Relaxed structures: P63/mmc Lu(0001) on Fm-3m TaN(100)

7 cells of Lu(0001) on 8 of TaN(100), with [1-100] along [011]; the film is strained by +2.4% and +1.3% in the plane and −1.0% along its normal. The learned potential PET-MAD placed the film on the substrate, for up to three pairs of terminations. DFT then relaxed up to 6 Å on each side of the interface, with the rest of the substrate held and the rest of the film rigid, and the same atoms of each slab alone.

The interface (Lu35N48Ta48), relaxed in r2SCAN+rVV10:
131
Lattice="-6.2063 0 0 -3.1032 -12.4126 0 0 0 38.4" pbc="T T F"
N -6.484 -9.41 6.987
N -3.381 -9.41 6.987
N -6.484 -6.307 6.987
N -3.381 -6.307 6.987
N -6.484 -3.204 6.987
N -3.381 -3.204 6.987
N -3.381 -0.101 6.987
N -0.277 -0.101 6.987
Ta -8.037 -10.965 7.348
Ta -4.934 -10.965 7.348
Ta -8.037 -7.862 7.348
Ta -4.934 -7.862 7.348
Ta -4.934 -4.759 7.348
Ta -1.831 -4.759 7.348
Ta -4.934 -1.655 7.348
Ta -1.831 -1.655 7.348
Ta -6.444 -9.388 9.273
Ta -3.341 -9.388 9.273
Ta -6.444 -6.285 9.273
Ta -3.341 -6.285 9.273
Ta -6.444 -3.182 9.273
Ta -3.341 -3.182 9.273
Ta -3.341 -0.079 9.273
Ta -0.238 -0.079 9.273
N -7.995 -10.936 9.524
N -4.892 -10.936 9.524
N -7.995 -7.833 9.524
N -4.892 -7.833 9.524
N -4.892 -4.73 9.524
N -1.789 -4.73 9.524
N -4.892 -1.627 9.524
N -1.789 -1.627 9.524
N -6.507 -9.402 11.528
N -3.404 -9.402 11.528
N -6.507 -6.299 11.528
N -3.404 -6.299 11.528
N -6.507 -3.196 11.528
N -3.404 -3.196 11.528
N -3.404 -0.093 11.528
N -0.301 -0.093 11.528
Ta -8.05 -10.951 11.739
Ta -4.947 -10.951 11.739
Ta -8.05 -7.848 11.739
Ta -4.947 -7.848 11.739
Ta -4.947 -4.744 11.739
Ta -1.844 -4.744 11.739
Ta -4.947 -1.641 11.739
Ta -1.844 -1.641 11.739
Ta -3.258 -9.468 13.73
Ta -6.342 -9.283 13.723
Ta -6.312 -6.351 13.737
Ta -3.421 -6.219 13.732
Ta -6.643 -3.179 13.733
Ta -3.455 -0.122 13.735
Ta -0.114 -0.015 13.741
Ta -3.251 -3.188 13.751
N -4.905 -10.983 13.953
N -7.867 -10.859 13.982
N -4.751 -7.88 14.04
N -8.004 -7.796 13.958
N -1.76 -4.865 13.962
N -4.934 -4.615 13.961
N -4.934 -1.753 13.958
N -1.78 -1.488 13.963
N -3.313 -9.491 15.997
N -6.424 -9.352 15.965
N -6.365 -6.286 15.974
N -3.383 -6.203 15.984
N -6.579 -3.177 15.97
N -3.237 -3.175 16
N -3.438 -0.162 15.97
N -0.148 -0.03 15.998
Ta -4.96 -11.028 16.189
Ta -7.893 -10.922 16.212
Ta -4.801 -7.86 16.229
Ta -8.013 -7.799 16.191
Ta -1.762 -4.824 16.204
Ta -4.928 -4.602 16.195
Ta -4.948 -1.738 16.183
Ta -1.776 -1.532 16.189
Ta -6.313 -9.325 18.186
Ta -3.348 -9.234 18.214
Ta -6.386 -6.383 18.18
Ta -3.381 -6.403 18.211
Ta -6.358 -3.196 18.227
Ta -3.485 -3.16 18.224
Ta -0.336 -0.121 18.229
Ta -3.215 -0.02 18.223
N -7.978 -10.862 18.325
N -1.79 -4.793 18.328
N -1.81 -1.768 18.346
N -4.87 -1.481 18.348
N -4.787 -10.856 18.402
N -4.87 -4.821 18.395
N -7.94 -7.854 18.539
N -4.88 -7.83 18.662
Lu -7.926 -10.251 20.566
Lu -1.767 -5.387 20.57
Lu -1.779 -2.037 20.624
Lu -4.872 -1.197 20.631
Lu -4.839 -11.13 20.699
Lu -4.887 -4.535 20.68
Lu -5.071 -7.821 20.885
Lu -2.934 -7.827 23.441
Lu -6.154 -2.565 23.548
Lu -3.023 -11.46 23.565
Lu -6.1 -9.616 23.596
Lu -6.106 -6.035 23.595
Lu -3.041 -4.188 23.555
Lu -3.042 -0.669 23.553
Lu -5.058 -11.371 26.271
Lu -8.161 -9.598 26.271
Lu -5.058 -7.825 26.271
Lu -1.955 -6.052 26.271
Lu -5.058 -4.279 26.271
Lu -1.955 -2.505 26.271
Lu -5.058 -0.732 26.271
Lu -3.002 -11.375 28.95
Lu -6.105 -9.602 28.95
Lu -3.002 -7.828 28.95
Lu -6.105 -6.055 28.95
Lu -3.002 -4.282 28.95
Lu -6.105 -2.509 28.95
Lu -3.002 -0.735 28.95
Lu -5.063 -11.379 31.55
Lu -8.166 -9.606 31.55
Lu -5.063 -7.833 31.55
Lu -1.96 -6.06 31.55
Lu -5.063 -4.287 31.55
Lu -1.96 -2.513 31.55
Lu -5.063 -0.74 31.55

The strained slab of P63/mmc Lu(0001) alone (Lu35), relaxed in r2SCAN+rVV10:
35
Lattice="-6.2063 0 0 -3.1032 -12.4126 0 0 0 24" pbc="T T F"
Lu -5.075 -11.376 6.654
Lu -8.177 -9.602 6.655
Lu -5.074 -7.829 6.653
Lu -1.971 -6.056 6.656
Lu -5.075 -4.282 6.653
Lu -1.972 -2.509 6.652
Lu -5.075 -0.737 6.653
Lu -3.023 -11.374 9.295
Lu -6.126 -9.601 9.295
Lu -3.023 -7.828 9.296
Lu -6.126 -6.055 9.295
Lu -3.023 -4.281 9.295
Lu -6.127 -2.508 9.295
Lu -3.024 -0.735 9.295
Lu -5.077 -11.373 11.999
Lu -8.18 -9.6 11.999
Lu -5.077 -7.827 11.999
Lu -1.974 -6.054 11.999
Lu -5.077 -4.281 11.999
Lu -1.974 -2.507 11.999
Lu -5.077 -0.734 11.999
Lu -3.021 -11.377 14.678
Lu -6.124 -9.604 14.678
Lu -3.021 -7.83 14.678
Lu -6.124 -6.057 14.678
Lu -3.021 -4.284 14.678
Lu -6.124 -2.511 14.678
Lu -3.021 -0.738 14.678
Lu -5.082 -11.381 17.279
Lu -8.185 -9.608 17.279
Lu -5.082 -7.835 17.279
Lu -1.979 -6.062 17.279
Lu -5.082 -4.288 17.279
Lu -1.979 -2.515 17.279
Lu -5.082 -0.742 17.279
